Relaxed structures from a DFT study of the etch step *PtF4 + *F → PtF5(g) (the Pt is an adatom, and takes F from the terrace) on Pt(111) with 8.4 F per nm² on its terrace

They can include metastable forms and reference structures, such as a clean host or a free molecule. Learned potentials proposed many of the starting structures, and made any amorphous part.

A slab (F13Pt65), relaxed in r2SCAN+rVV10 with the first 32 atoms held:
78
Lattice="11.1024 0 0 -5.5512 9.615 0 0 0 22.5" pbc="T T F"
Pt 0 1.603 6
Pt 2.776 1.603 6
Pt 5.551 1.603 6
Pt 8.327 1.603 6
Pt -1.388 4.006 6
Pt 1.388 4.006 6
Pt 4.163 4.006 6
Pt 6.939 4.006 6
Pt -2.776 6.41 6
Pt 0 6.41 6
Pt 2.776 6.41 6
Pt 5.551 6.41 6
Pt -4.163 8.814 6
Pt -1.388 8.814 6
Pt 1.388 8.814 6
Pt 4.163 8.814 6
Pt 1.388 0.801 8.266
Pt 4.163 0.801 8.266
Pt 6.939 0.801 8.266
Pt 9.715 0.801 8.266
Pt 0 3.205 8.266
Pt 2.776 3.205 8.266
Pt 5.551 3.205 8.266
Pt 8.327 3.205 8.266
Pt -1.388 5.609 8.266
Pt 1.388 5.609 8.266
Pt 4.163 5.609 8.266
Pt 6.939 5.609 8.266
Pt -2.776 8.012 8.266
Pt 0 8.012 8.266
Pt 2.776 8.012 8.266
Pt 5.551 8.012 8.266
Pt 2.783 0.065 10.475
Pt -1.392 2.416 10.524
Pt 6.934 2.423 10.525
Pt 1.39 2.459 10.544
Pt -2.775 4.846 10.453
Pt -0.018 4.818 10.52
Pt 2.779 4.837 10.543
Pt 4.189 7.235 10.546
Pt -4.166 7.264 10.475
Pt -1.351 7.255 10.462
Pt 1.436 7.254 10.465
Pt 0.029 0.038 10.597
Pt 5.537 0.032 10.565
Pt 8.328 0.022 10.563
Pt 4.171 2.454 10.554
Pt 5.576 4.824 10.583
Pt -2.729 6.563 12.669
Pt 0.029 6.599 12.672
Pt 8.331 1.706 12.773
Pt -0.018 1.818 12.81
Pt 2.775 1.793 12.783
Pt 5.581 1.763 12.813
Pt -1.353 4.227 12.755
Pt 1.418 4.218 12.842
Pt 4.193 4.152 12.841
Pt 6.953 4.208 12.772
Pt 2.902 6.568 12.783
Pt 5.634 6.593 12.809
Pt 1.419 8.938 12.84
Pt -4.168 9.032 12.77
Pt -1.361 8.998 12.758
Pt 4.198 8.956 12.843
F -2.829 8.663 14.343
F 8.291 4.237 14.376
F 8.291 1.633 14.673
F 2.742 1.739 14.687
F 5.57 1.668 14.715
F -0.016 1.895 14.712
F 4.144 4.211 14.744
F 5.922 6.574 14.703
F 4.172 8.874 14.746
F 2.672 6.539 14.853
F 0.786 4.593 14.993
F 0.819 8.521 14.975
Pt 0.707 6.555 15.106
F -1.189 6.559 15.352

A slab (F13Pt65), relaxed in r2SCAN+rVV10 with the first 32 atoms held:
78
Lattice="11.1024 0 0 -5.5512 9.615 0 0 0 22.5" pbc="T T F"
Pt 0 1.603 6
Pt 2.776 1.603 6
Pt 5.551 1.603 6
Pt 8.327 1.603 6
Pt -1.388 4.006 6
Pt 1.388 4.006 6
Pt 4.163 4.006 6
Pt 6.939 4.006 6
Pt -2.776 6.41 6
Pt 0 6.41 6
Pt 2.776 6.41 6
Pt 5.551 6.41 6
Pt -4.163 8.814 6
Pt -1.388 8.814 6
Pt 1.388 8.814 6
Pt 4.163 8.814 6
Pt 1.388 0.801 8.266
Pt 4.163 0.801 8.266
Pt 6.939 0.801 8.266
Pt 9.715 0.801 8.266
Pt 0 3.205 8.266
Pt 2.776 3.205 8.266
Pt 5.551 3.205 8.266
Pt 8.327 3.205 8.266
Pt -1.388 5.609 8.266
Pt 1.388 5.609 8.266
Pt 4.163 5.609 8.266
Pt 6.939 5.609 8.266
Pt -2.776 8.012 8.266
Pt 0 8.012 8.266
Pt 2.776 8.012 8.266
Pt 5.551 8.012 8.266
Pt 5.555 0.041 10.523
Pt 8.331 0.05 10.522
Pt 4.195 2.453 10.543
Pt 6.952 2.463 10.451
Pt -2.789 4.864 10.519
Pt 2.81 4.853 10.545
Pt 5.545 4.897 10.457
Pt -4.179 7.319 10.479
Pt 1.354 7.257 10.465
Pt 0.001 0.101 10.55
Pt 2.778 0.093 10.554
Pt -1.402 2.458 10.598
Pt 1.398 2.482 10.556
Pt 0.002 4.844 10.556
Pt -1.442 7.267 10.563
Pt 4.175 7.291 10.575
Pt 5.559 1.843 12.727
Pt 6.934 4.259 12.682
Pt 2.752 6.681 12.735
Pt 2.808 1.938 12.828
Pt 8.347 1.901 12.787
Pt -1.42 4.291 12.842
Pt 4.143 4.357 12.778
Pt -2.81 6.731 12.777
Pt -0.106 6.662 12.77
Pt 5.509 6.747 12.779
Pt 1.401 8.997 12.792
Pt -4.158 9.149 12.792
Pt -1.379 9.109 12.816
Pt 4.163 9.137 12.82
Pt 0.018 1.927 12.863
Pt 1.361 4.31 12.869
F 6.987 1.732 14.38
F 5.462 4.136 14.359
F 6.963 6.462 14.364
F 2.963 2.037 14.727
F -1.685 4.33 14.741
F -4.116 9.092 14.693
F -1.226 9.085 14.721
F 4.204 9.188 14.721
F 0.072 2.025 14.762
F -0.041 6.581 14.846
F 1.89 4.627 15.017
F 1.708 8.551 14.979
Pt 1.923 6.596 15.138
F 3.796 6.539 15.483

A slab (F13Pt65), relaxed in r2SCAN+rVV10 with the first 32 atoms held:
78
Lattice="11.1024 0 0 -5.5512 9.615 0 0 0 22.5" pbc="T T F"
Pt 0 1.603 6
Pt 2.776 1.603 6
Pt 5.551 1.603 6
Pt 8.327 1.603 6
Pt -1.388 4.006 6
Pt 1.388 4.006 6
Pt 4.163 4.006 6
Pt 6.939 4.006 6
Pt -2.776 6.41 6
Pt 0 6.41 6
Pt 2.776 6.41 6
Pt 5.551 6.41 6
Pt -4.163 8.814 6
Pt -1.388 8.814 6
Pt 1.388 8.814 6
Pt 4.163 8.814 6
Pt 1.388 0.801 8.266
Pt 4.163 0.801 8.266
Pt 6.939 0.801 8.266
Pt 9.715 0.801 8.266
Pt 0 3.205 8.266
Pt 2.776 3.205 8.266
Pt 5.551 3.205 8.266
Pt 8.327 3.205 8.266
Pt -1.388 5.609 8.266
Pt 1.388 5.609 8.266
Pt 4.163 5.609 8.266
Pt 6.939 5.609 8.266
Pt -2.776 8.012 8.266
Pt 0 8.012 8.266
Pt 2.776 8.012 8.266
Pt 5.551 8.012 8.266
Pt -0.002 0.041 10.544
Pt 2.78 0.04 10.549
Pt 8.331 0.003 10.546
Pt 4.172 2.418 10.481
Pt 6.953 2.403 10.459
Pt -0.001 4.808 10.529
Pt 2.802 4.81 10.535
Pt 5.553 4.841 10.451
Pt 8.311 4.802 10.519
Pt 1.36 7.222 10.47
Pt -4.179 7.263 10.475
Pt 0.011 9.606 10.526
Pt -1.389 2.41 10.567
Pt 1.392 2.438 10.553
Pt -1.437 7.217 10.561
Pt 4.169 7.227 10.577
Pt 5.566 1.608 12.703
Pt 6.94 4.041 12.669
Pt 4.134 4.158 12.731
Pt -2.8 6.539 12.748
Pt 2.729 6.509 12.734
Pt 0.005 1.716 12.827
Pt 2.82 1.723 12.787
Pt 8.307 1.658 12.799
Pt -1.416 4.073 12.8
Pt 1.378 4.088 12.845
Pt -0.091 6.472 12.751
Pt 5.504 6.543 12.756
Pt -1.382 8.906 12.815
Pt 1.401 8.856 12.843
Pt 4.171 8.92 12.823
Pt -4.155 8.951 12.773
F 5.484 3.734 14.302
F 6.948 6.203 14.329
F 7.944 1.693 14.684
F 0.075 1.817 14.724
F 3.032 1.892 14.68
F -1.575 4.208 14.701
F -4.1 8.878 14.674
F -1.22 8.942 14.719
F 4.26 8.931 14.719
F -0.04 6.447 14.823
F 1.854 4.453 14.993
F 1.732 8.38 15.012
Pt 1.921 6.418 15.139
F 3.787 6.311 15.499

A slab (F13Pt65), relaxed in r2SCAN+rVV10 with the first 32 atoms held:
78
Lattice="11.1024 0 0 -5.5512 9.615 0 0 0 25" pbc="T T F"
Pt 0 1.603 6
Pt 2.776 1.603 6
Pt 5.551 1.603 6
Pt 8.327 1.603 6
Pt -1.388 4.006 6
Pt 1.388 4.006 6
Pt 4.163 4.006 6
Pt 6.939 4.006 6
Pt -2.776 6.41 6
Pt 0 6.41 6
Pt 2.776 6.41 6
Pt 5.551 6.41 6
Pt -4.163 8.814 6
Pt -1.388 8.814 6
Pt 1.388 8.814 6
Pt 4.163 8.814 6
Pt 1.388 0.801 8.266
Pt 4.163 0.801 8.266
Pt 6.939 0.801 8.266
Pt 9.715 0.801 8.266
Pt 0 3.205 8.266
Pt 2.776 3.205 8.266
Pt 5.551 3.205 8.266
Pt 8.327 3.205 8.266
Pt -1.388 5.609 8.266
Pt 1.388 5.609 8.266
Pt 4.163 5.609 8.266
Pt 6.939 5.609 8.266
Pt -2.776 8.012 8.266
Pt 0 8.012 8.266
Pt 2.776 8.012 8.266
Pt 5.551 8.012 8.266
Pt 2.783 0.063 10.475
Pt -1.392 2.414 10.524
Pt 6.934 2.421 10.526
Pt 1.389 2.456 10.544
Pt -2.776 4.844 10.452
Pt -0.018 4.815 10.518
Pt 2.779 4.834 10.542
Pt 4.188 7.233 10.546
Pt -4.165 7.262 10.475
Pt -1.35 7.252 10.461
Pt 1.436 7.252 10.465
Pt 0.029 0.035 10.598
Pt 5.538 0.03 10.564
Pt 8.328 0.021 10.562
Pt 4.17 2.451 10.554
Pt 5.576 4.822 10.582
Pt -2.728 6.555 12.668
Pt 0.029 6.591 12.672
Pt 8.331 1.699 12.772
Pt -0.018 1.81 12.81
Pt 2.775 1.784 12.783
Pt 5.581 1.756 12.814
Pt 4.192 4.143 12.839
Pt -1.354 4.219 12.754
Pt 1.417 4.208 12.841
Pt 6.953 4.201 12.772
Pt 2.901 6.559 12.782
Pt 5.634 6.585 12.809
Pt 1.417 8.931 12.839
Pt 4.196 8.949 12.842
Pt -4.168 9.024 12.77
Pt -1.361 8.991 12.757
F -2.832 8.651 14.342
F 8.286 4.231 14.377
F 8.292 1.627 14.672
F 2.743 1.729 14.687
F 5.569 1.663 14.716
F -0.017 1.887 14.712
F 4.145 4.202 14.742
F 5.921 6.571 14.703
F 4.17 8.865 14.745
F 2.673 6.53 14.852
F 0.79 4.582 14.991
F 0.818 8.51 14.977
Pt 0.707 6.545 15.104
F -1.188 6.546 15.351

A slab (F8Pt64), relaxed in r2SCAN+rVV10 with the first 32 atoms held:
72
Lattice="11.1024 0 0 -5.5512 9.615 0 0 0 25" pbc="T T F"
Pt 0 1.603 6
Pt 2.776 1.603 6
Pt 5.551 1.603 6
Pt 8.327 1.603 6
Pt -1.388 4.006 6
Pt 1.388 4.006 6
Pt 4.163 4.006 6
Pt 6.939 4.006 6
Pt -2.776 6.41 6
Pt 0 6.41 6
Pt 2.776 6.41 6
Pt 5.551 6.41 6
Pt -4.163 8.814 6
Pt -1.388 8.814 6
Pt 1.388 8.814 6
Pt 4.163 8.814 6
Pt 1.388 0.801 8.266
Pt 4.163 0.801 8.266
Pt 6.939 0.801 8.266
Pt 9.715 0.801 8.266
Pt 0 3.205 8.266
Pt 2.776 3.205 8.266
Pt 5.551 3.205 8.266
Pt 8.327 3.205 8.266
Pt -1.388 5.609 8.266
Pt 1.388 5.609 8.266
Pt 4.163 5.609 8.266
Pt 6.939 5.609 8.266
Pt -2.776 8.012 8.266
Pt 0 8.012 8.266
Pt 2.776 8.012 8.266
Pt 5.551 8.012 8.266
Pt -0.002 0.298 10.5
Pt 5.549 0.299 10.5
Pt -1.388 2.701 10.494
Pt 4.163 2.701 10.494
Pt -2.807 5.112 10.521
Pt 0.031 5.107 10.513
Pt 2.744 5.112 10.521
Pt 5.582 5.108 10.513
Pt -1.393 7.506 10.491
Pt 4.158 7.506 10.491
Pt 2.748 0.299 10.628
Pt 8.299 0.299 10.628
Pt 1.399 2.703 10.644
Pt 6.95 2.703 10.643
Pt -4.156 7.518 10.645
Pt 1.395 7.518 10.645
Pt -1.394 4.898 12.734
Pt 4.156 4.898 12.734
Pt 4.148 0.101 12.811
Pt 9.699 0.101 12.811
Pt 0.016 2.542 12.844
Pt 5.567 2.542 12.844
Pt 0.003 7.29 12.838
Pt 5.554 7.29 12.838
Pt 1.408 0.134 12.897
Pt 6.96 0.134 12.897
Pt 2.762 2.546 12.888
Pt 8.313 2.546 12.888
Pt 1.386 4.933 12.893
Pt 6.938 4.933 12.893
Pt -2.796 7.319 12.883
Pt 2.755 7.319 12.883
F 0.069 0.076 14.488
F 5.621 0.077 14.489
F -1.412 2.547 14.492
F 4.139 2.546 14.492
F -1.416 7.206 14.485
F 4.134 7.207 14.485
F 1.356 4.909 14.829
F 6.906 4.911 14.829

A slab (F8Pt64), relaxed in r2SCAN+rVV10 with the first 32 atoms held:
72
Lattice="11.1024 0 0 -5.5512 9.615 0 0 0 25" pbc="T T F"
Pt 0 1.603 6
Pt 2.776 1.603 6
Pt 5.551 1.603 6
Pt 8.327 1.603 6
Pt -1.388 4.006 6
Pt 1.388 4.006 6
Pt 4.163 4.006 6
Pt 6.939 4.006 6
Pt -2.776 6.41 6
Pt 0 6.41 6
Pt 2.776 6.41 6
Pt 5.551 6.41 6
Pt -4.163 8.814 6
Pt -1.388 8.814 6
Pt 1.388 8.814 6
Pt 4.163 8.814 6
Pt 1.388 0.801 8.266
Pt 4.163 0.801 8.266
Pt 6.939 0.801 8.266
Pt 9.715 0.801 8.266
Pt 0 3.205 8.266
Pt 2.776 3.205 8.266
Pt 5.551 3.205 8.266
Pt 8.327 3.205 8.266
Pt -1.388 5.609 8.266
Pt 1.388 5.609 8.266
Pt 4.163 5.609 8.266
Pt 6.939 5.609 8.266
Pt -2.776 8.012 8.266
Pt 0 8.012 8.266
Pt 2.776 8.012 8.266
Pt 5.551 8.012 8.266
Pt 0.006 0.282 10.492
Pt 5.548 0.317 10.498
Pt -1.419 2.714 10.525
Pt 1.417 2.697 10.517
Pt 4.135 2.71 10.525
Pt 6.97 2.723 10.523
Pt -0.007 5.096 10.49
Pt 5.556 5.118 10.497
Pt -4.122 7.515 10.523
Pt 1.378 7.518 10.499
Pt 8.337 0.317 10.641
Pt 2.783 5.108 10.637
Pt -1.376 7.514 10.596
Pt 4.097 7.515 10.555
Pt 2.781 0.295 10.669
Pt -2.772 5.126 10.675
Pt -0.004 2.466 12.739
Pt 5.552 2.519 12.746
Pt 6.957 0.145 12.841
Pt 1.394 4.878 12.832
Pt -0.016 7.314 12.794
Pt 5.565 7.299 12.754
Pt 1.398 0.104 12.885
Pt 4.156 0.138 12.894
Pt 9.709 0.116 12.874
Pt 2.778 2.517 12.891
Pt 8.327 2.538 12.896
Pt -1.395 4.911 12.89
Pt 4.148 4.929 12.874
Pt 6.946 4.927 12.889
Pt -2.784 7.335 12.926
Pt 2.813 7.343 12.875
F -0.002 0.058 14.508
F 5.533 0.141 14.489
F -0.014 4.795 14.48
F 5.537 4.869 14.509
F 1.452 7.283 14.467
F 2.757 2.514 14.826
F 8.315 2.489 14.83
F -2.875 7.316 14.855

A slab (F13Pt65), relaxed in r2SCAN+rVV10 with the first 32 atoms held:
78
Lattice="11.1024 0 0 -5.5512 9.615 0 0 0 25" pbc="T T F"
Pt 0 1.603 6
Pt 2.776 1.603 6
Pt 5.551 1.603 6
Pt 8.327 1.603 6
Pt -1.388 4.006 6
Pt 1.388 4.006 6
Pt 4.163 4.006 6
Pt 6.939 4.006 6
Pt -2.776 6.41 6
Pt 0 6.41 6
Pt 2.776 6.41 6
Pt 5.551 6.41 6
Pt -4.163 8.814 6
Pt -1.388 8.814 6
Pt 1.388 8.814 6
Pt 4.163 8.814 6
Pt 1.388 0.801 8.266
Pt 4.163 0.801 8.266
Pt 6.939 0.801 8.266
Pt 9.715 0.801 8.266
Pt 0 3.205 8.266
Pt 2.776 3.205 8.266
Pt 5.551 3.205 8.266
Pt 8.327 3.205 8.266
Pt -1.388 5.609 8.266
Pt 1.388 5.609 8.266
Pt 4.163 5.609 8.266
Pt 6.939 5.609 8.266
Pt -2.776 8.012 8.266
Pt 0 8.012 8.266
Pt 2.776 8.012 8.266
Pt 5.551 8.012 8.266
Pt 1.612 2.237 10.512
Pt -1.145 2.274 10.483
Pt 7.156 2.269 10.488
Pt 3.045 4.743 10.489
Pt -5.277 9.46 10.495
Pt -2.497 9.455 10.508
Pt 4.359 2.244 10.573
Pt 0.233 4.638 10.589
Pt -2.55 4.663 10.596
Pt 5.79 4.675 10.575
Pt -3.873 7.076 10.622
Pt -1.12 7.056 10.586
Pt 1.619 7.08 10.616
Pt 4.444 7.121 10.613
Pt 0.265 9.489 10.616
Pt 3.031 9.495 10.562
Pt 2.173 3.657 12.741
Pt 0.8 1.225 12.777
Pt 3.536 1.194 12.846
Pt 9.086 1.172 12.767
Pt 7.69 3.587 12.817
Pt -3.356 8.348 12.842
Pt 6.293 1.161 12.851
Pt -0.575 3.572 12.852
Pt 4.885 3.613 12.859
Pt -1.948 5.934 12.905
Pt 0.846 5.985 12.947
Pt 3.602 6.048 12.88
Pt 6.356 5.97 12.914
Pt -0.563 8.342 12.881
Pt 2.193 8.398 12.911
Pt 4.98 8.389 12.858
F 2.763 0.025 14.437
F -1.336 2.415 14.431
F 6.94 2.383 14.453
F 5.533 9.508 14.464
F -1.927 5.875 14.815
F 6.272 5.882 14.826
F -0.508 8.317 14.791
F 2.362 8.642 14.806
F 4.291 3.342 15.035
F 3.509 5.981 14.96
F 0.883 5.307 15.071
Pt 2.55 4.251 15.187
F 1.615 2.585 15.331
F 2.69 4.502 17.084

A slab (F13Pt65), relaxed in r2SCAN+rVV10 with the first 32 atoms held:
78
Lattice="11.1024 0 0 -5.5512 9.615 0 0 0 25" pbc="T T F"
Pt 0 1.603 6
Pt 2.776 1.603 6
Pt 5.551 1.603 6
Pt 8.327 1.603 6
Pt -1.388 4.006 6
Pt 1.388 4.006 6
Pt 4.163 4.006 6
Pt 6.939 4.006 6
Pt -2.776 6.41 6
Pt 0 6.41 6
Pt 2.776 6.41 6
Pt 5.551 6.41 6
Pt -4.163 8.814 6
Pt -1.388 8.814 6
Pt 1.388 8.814 6
Pt 4.163 8.814 6
Pt 1.388 0.801 8.266
Pt 4.163 0.801 8.266
Pt 6.939 0.801 8.266
Pt 9.715 0.801 8.266
Pt 0 3.205 8.266
Pt 2.776 3.205 8.266
Pt 5.551 3.205 8.266
Pt 8.327 3.205 8.266
Pt -1.388 5.609 8.266
Pt 1.388 5.609 8.266
Pt 4.163 5.609 8.266
Pt 6.939 5.609 8.266
Pt -2.776 8.012 8.266
Pt 0 8.012 8.266
Pt 2.776 8.012 8.266
Pt 5.551 8.012 8.266
Pt -1.138 2.239 10.549
Pt 1.616 2.241 10.541
Pt 7.195 2.269 10.49
Pt 3.048 4.687 10.547
Pt -5.258 9.441 10.486
Pt -2.49 9.448 10.504
Pt 3.053 9.446 10.486
Pt 4.388 2.236 10.583
Pt -2.515 4.646 10.638
Pt 0.25 4.656 10.578
Pt 5.829 4.662 10.566
Pt -3.846 7.056 10.613
Pt -1.099 7.055 10.584
Pt 1.665 7.081 10.605
Pt 4.478 7.07 10.577
Pt 0.28 9.483 10.575
Pt 3.596 1.146 12.845
Pt 6.338 1.143 12.81
Pt 0.818 1.153 12.796
Pt 9.131 1.151 12.763
Pt 2.208 3.529 12.829
Pt -3.305 8.318 12.836
Pt 2.234 8.326 12.843
Pt 5.012 8.323 12.815
Pt -0.577 3.515 12.884
Pt 4.957 3.57 12.855
Pt 7.759 3.554 12.871
Pt -1.915 5.932 12.928
Pt 0.847 5.889 12.924
Pt 6.405 5.941 12.904
Pt 3.606 5.952 12.856
Pt -0.489 8.309 12.861
F 2.839 9.508 14.443
F -5.465 9.559 14.422
F -2.694 9.597 14.449
F 7.043 2.39 14.468
F -0.743 3.291 14.785
F 6.362 5.905 14.819
F -1.854 6.049 14.832
F -0.259 8.415 14.768
F 4.57 3.698 15.04
F 3.677 6.416 15.029
F 1.126 5.599 15.077
F 2.022 2.885 15.196
Pt 2.844 4.635 15.152
F 2.903 4.708 17.054

A slab (F13Pt65), relaxed in r2SCAN+rVV10 with the first 32 atoms held:
78
Lattice="11.1024 0 0 -5.5512 9.615 0 0 0 25" pbc="T T F"
Pt 0 1.603 6
Pt 2.776 1.603 6
Pt 5.551 1.603 6
Pt 8.327 1.603 6
Pt -1.388 4.006 6
Pt 1.388 4.006 6
Pt 4.163 4.006 6
Pt 6.939 4.006 6
Pt -2.776 6.41 6
Pt 0 6.41 6
Pt 2.776 6.41 6
Pt 5.551 6.41 6
Pt -4.163 8.814 6
Pt -1.388 8.814 6
Pt 1.388 8.814 6
Pt 4.163 8.814 6
Pt 1.388 0.801 8.266
Pt 4.163 0.801 8.266
Pt 6.939 0.801 8.266
Pt 9.715 0.801 8.266
Pt 0 3.205 8.266
Pt 2.776 3.205 8.266
Pt 5.551 3.205 8.266
Pt 8.327 3.205 8.266
Pt -1.388 5.609 8.266
Pt 1.388 5.609 8.266
Pt 4.163 5.609 8.266
Pt 6.939 5.609 8.266
Pt -2.776 8.012 8.266
Pt 0 8.012 8.266
Pt 2.776 8.012 8.266
Pt 5.551 8.012 8.266
Pt -1.365 2.403 10.468
Pt 1.388 2.387 10.528
Pt 4.171 2.398 10.535
Pt 6.946 2.39 10.473
Pt -2.75 4.822 10.461
Pt 2.801 4.819 10.495
Pt 5.56 4.824 10.457
Pt -4.145 7.233 10.48
Pt -5.536 9.607 10.492
Pt 2.78 9.587 10.478
Pt 2.801 0.022 10.564
Pt 0.004 4.795 10.553
Pt -1.378 7.214 10.57
Pt 1.402 7.19 10.559
Pt 0.017 9.595 10.561
Pt 4.178 7.224 10.706
Pt 8.349 1.605 12.678
Pt 4.308 4.037 12.734
Pt 7.007 3.954 12.661
Pt -2.679 6.453 12.735
Pt 5.609 1.58 12.788
Pt 0.103 1.659 12.76
Pt -1.324 4.002 12.756
Pt 1.506 4.004 12.767
Pt 0.056 6.37 12.826
Pt 5.599 6.457 12.787
Pt -4.118 8.838 12.764
Pt -1.322 8.837 12.841
Pt 1.46 8.795 12.813
Pt 4.214 8.811 12.812
Pt 2.838 1.611 12.865
Pt 2.815 6.389 12.93
F 6.949 5.958 14.317
F 10.021 0.563 14.353
F -1.968 3.725 14.574
F 5.789 1.764 14.685
F -0.103 6.369 14.724
F -4.224 8.805 14.677
F 1.682 8.836 14.713
F -1.39 8.896 14.739
F 4.487 4.156 14.812
F 2.651 1.981 14.993
F 2.541 5.924 15.038
Pt 2.52 3.947 15.143
F 0.66 3.718 15.453
F 2.958 3.935 17.007
